Relaxed surfaces of TiNb2C3 (C2/m)

Miller indices refer to the conventional cell with roughly a = 5.5 Å, b = 9.4 Å, c = 5.4 Å, beta = 109.3°. A slab's termination, or an adsorbate's site, needn't be the most stable one. Unless it was free, the lattice is the bulk crystal's, which may come from another functional.

A (131) slab with F added as an adsorbate (24 C, 1 F, 16 Nb and 8 Ti atoms), relaxed in r2SCAN with the first 24 atoms held:
49
Lattice="7.0108 0 0 2.8009 8.411 0 0 0 21.4744" pbc="T T F"
C 7.002 0.012 6.138
C 2.82 1.409 6.146
C 5.593 2.791 6.14
C 4.204 5.595 6.121
C 1.41 4.194 6.152
C 7.008 7.027 6.153
Ti 4.905 0.704 6.286
Nb 7.712 2.109 6.285
Ti 3.498 3.496 6.281
Nb 6.308 4.904 6.287
Nb 9.106 6.307 6.291
Nb 4.924 7.716 6.29
C 4.9 0.672 8.327
C 3.478 3.518 8.321
C 6.339 4.924 8.324
C 9.078 6.29 8.329
Nb 6.992 0.014 8.443
Nb 2.831 1.418 8.436
C 0.71 2.128 8.354
Nb 5.592 2.791 8.421
Ti 1.414 4.192 8.425
Nb 4.197 5.582 8.42
Ti 7.01 7.029 8.428
C 4.925 7.699 8.352
Ti 7.686 2.11 10.548
Nb 9.104 6.316 10.548
C 0.038 0.021 10.64
Nb 4.897 0.662 10.568
C 2.773 1.387 10.647
C 5.63 2.794 10.637
Nb 3.527 3.519 10.551
C 1.393 4.178 10.616
Nb 6.31 4.947 10.551
C 4.216 5.636 10.643
C 6.988 7.019 10.622
Ti 4.934 7.679 10.572
Nb 0.013 0.004 12.684
Nb 2.807 1.41 12.687
Ti 5.613 2.814 12.674
Nb 1.401 4.196 12.687
Ti 4.202 5.6 12.689
C 4.913 0.729 12.84
C 7.702 2.114 12.806
C 3.521 3.518 12.818
C 6.29 4.888 12.82
C 2.123 6.291 12.823
C 4.894 7.697 12.806
Nb 6.991 7 12.971
F 7.003 7.012 14.881

A (131) slab with F added as an adsorbate (24 C, 1 F, 16 Nb and 8 Ti atoms), relaxed in r2SCAN with the first 24 atoms held:
49
Lattice="7.0108 0 0 2.8009 8.411 0 0 0 21.4744" pbc="T T F"
C 7.002 0.012 6.138
C 2.82 1.409 6.146
C 5.593 2.791 6.14
C 4.204 5.595 6.121
C 1.41 4.194 6.152
C 7.008 7.027 6.153
Ti 4.905 0.704 6.286
Nb 7.712 2.109 6.285
Ti 3.498 3.496 6.281
Nb 6.308 4.904 6.287
Nb 9.106 6.307 6.291
Nb 4.924 7.716 6.29
C 4.9 0.672 8.327
C 3.478 3.518 8.321
C 6.339 4.924 8.324
C 9.078 6.29 8.329
Nb 6.992 0.014 8.443
Nb 2.831 1.418 8.436
C 0.71 2.128 8.354
Nb 5.592 2.791 8.421
Ti 1.414 4.192 8.425
Nb 4.197 5.582 8.42
Ti 7.01 7.029 8.428
C 4.925 7.699 8.352
Nb 6.267 4.846 10.545
Nb 2.115 6.296 10.532
Ti 4.909 7.698 10.547
C 0.037 0.019 10.643
Nb 4.935 0.775 10.564
C 2.774 1.383 10.643
Ti 7.672 2.128 10.57
Nb 3.542 3.502 10.57
C 1.393 4.182 10.617
C 4.212 5.638 10.643
C 6.99 7.019 10.613
C 5.636 2.793 10.671
Nb 0.007 0 12.687
Nb 2.797 1.404 12.687
Nb 1.407 4.203 12.69
Ti 4.206 5.61 12.691
Nb 6.99 7.003 12.67
C 4.899 0.695 12.848
C 0.711 2.109 12.817
C 3.498 3.525 12.826
C 6.297 4.922 12.829
C 2.111 6.299 12.821
C 4.904 7.694 12.801
Ti 5.609 2.819 13.023
F 5.618 2.806 14.827

A (10-1) slab (24 C, 16 Nb and 8 Ti atoms), relaxed in r2SCAN:
48
Lattice="6.2706 0 0 0 9.408 0 0 0 21.4739" pbc="T T F"
C 0.016 0 7.403
C 3.117 0 7.405
C 0.003 3.121 7.402
C 3.128 3.12 7.373
C 0.003 6.287 7.402
C 3.128 6.288 7.373
Ti 1.562 1.562 7.535
Nb 4.705 1.57 7.537
Nb 1.56 4.704 7.539
Nb 4.712 4.704 7.539
Ti 1.562 7.846 7.535
Nb 4.705 7.838 7.537
C 1.546 1.588 9.576
C 4.721 1.587 9.607
C 1.53 4.704 9.58
C 4.732 4.704 9.571
C 1.546 7.82 9.576
C 4.721 7.821 9.607
Nb 0.021 0 9.68
Nb 3.116 0 9.69
Ti 0.012 3.119 9.677
Nb 3.119 3.111 9.668
Ti 0.012 6.289 9.677
Nb 3.119 6.297 9.668
Nb 1.583 1.593 11.806
Ti 4.691 1.585 11.797
Nb 1.586 4.704 11.784
Nb 4.681 4.704 11.794
Nb 1.583 7.815 11.806
Ti 4.691 7.823 11.797
C 3.172 0 11.894
C 6.241 0 11.903
C 3.156 3.116 11.897
C 6.252 3.117 11.867
C 3.156 6.292 11.897
C 6.252 6.291 11.867
Nb 3.142 0 13.935
Nb 6.261 0 13.935
Ti 3.141 3.142 13.939
Nb 6.267 3.134 13.936
Ti 3.141 6.266 13.939
Nb 6.267 6.274 13.936
C 1.574 1.584 14.1
C 4.699 1.583 14.071
C 1.585 4.704 14.069
C 4.686 4.704 14.071
C 1.574 7.824 14.1
C 4.699 7.825 14.071

A (10-1) slab with F added as an adsorbate (24 C, 1 F, 16 Nb and 8 Ti atoms), relaxed in r2SCAN with the first 24 atoms held:
49
Lattice="6.2706 0 0 0 9.408 0 0 0 21.4739" pbc="T T F"
C 3.128 3.12 6.123
C 3.128 6.288 6.123
C 0.016 0 6.153
C 3.117 0 6.155
C 0.003 3.121 6.152
C 0.003 6.287 6.152
Ti 1.562 1.562 6.285
Nb 4.705 1.57 6.287
Nb 1.56 4.704 6.289
Nb 4.712 4.704 6.289
Ti 1.562 7.846 6.285
Nb 4.705 7.838 6.287
C 1.546 1.588 8.326
C 1.53 4.704 8.33
C 4.732 4.704 8.321
C 1.546 7.82 8.326
Nb 0.021 0 8.43
Nb 3.116 0 8.44
C 4.721 1.587 8.357
Ti 0.012 3.119 8.427
Nb 3.119 3.111 8.418
Ti 0.012 6.289 8.427
Nb 3.119 6.297 8.418
C 4.721 7.821 8.357
Nb 1.581 1.595 10.548
Ti 4.691 1.591 10.541
C 3.159 3.119 10.637
C 6.251 3.117 10.617
Nb 1.569 4.723 10.55
Nb 4.712 4.733 10.563
C 6.252 6.289 10.617
Nb 1.558 7.779 10.566
Ti 4.717 7.792 10.569
C 3.173 9.407 10.634
C 6.24 9.405 10.649
C 3.161 6.291 10.65
Nb 6.262 0.003 12.683
Ti 3.14 3.14 12.677
Nb 6.269 3.123 12.688
Ti 3.139 6.265 12.698
Nb 3.146 9.405 12.668
C 1.577 1.582 12.838
C 4.701 1.581 12.808
C 1.595 4.696 12.806
C 4.68 4.692 12.805
C 1.585 7.829 12.835
C 4.693 7.835 12.801
Nb 0.004 6.27 12.968
F 6.245 6.268 14.879

A (10-1) slab with F added as an adsorbate (24 C, 1 F, 16 Nb and 8 Ti atoms), relaxed in r2SCAN with the first 24 atoms held:
49
Lattice="6.2706 0 0 0 9.408 0 0 0 21.4739" pbc="T T F"
C 3.128 3.12 6.123
C 3.128 6.288 6.123
C 0.016 0 6.153
C 3.117 0 6.155
C 0.003 3.121 6.152
C 0.003 6.287 6.152
Ti 1.562 1.562 6.285
Nb 4.705 1.57 6.287
Nb 1.56 4.704 6.289
Nb 4.712 4.704 6.289
Ti 1.562 7.846 6.285
Nb 4.705 7.838 6.287
C 1.546 1.588 8.326
C 1.53 4.704 8.33
C 4.732 4.704 8.321
C 1.546 7.82 8.326
Nb 0.021 0 8.43
Nb 3.116 0 8.44
C 4.721 1.587 8.357
Ti 0.012 3.119 8.427
Nb 3.119 3.111 8.418
Ti 0.012 6.289 8.427
Nb 3.119 6.297 8.418
C 4.721 7.821 8.357
Nb 1.601 4.688 10.546
Nb 1.59 7.814 10.549
Ti 4.69 7.819 10.544
C 3.174 0.002 10.642
Nb 1.605 1.623 10.562
Ti 4.671 1.611 10.563
C 6.25 3.118 10.619
Nb 4.657 4.679 10.558
C 3.159 6.291 10.647
C 6.252 6.292 10.611
C 6.241 9.404 10.641
C 3.158 3.118 10.659
Nb 3.144 0 12.685
Nb 6.261 0.004 12.672
Nb 0 3.134 12.695
Ti 3.141 6.273 12.692
Nb 6.269 6.274 12.678
C 1.561 1.575 12.838
C 4.714 1.572 12.809
C 1.57 4.719 12.809
C 4.701 4.723 12.81
C 1.575 7.828 12.838
C 4.7 7.829 12.808
Ti 3.138 3.148 13.011
F 3.152 3.142 14.816
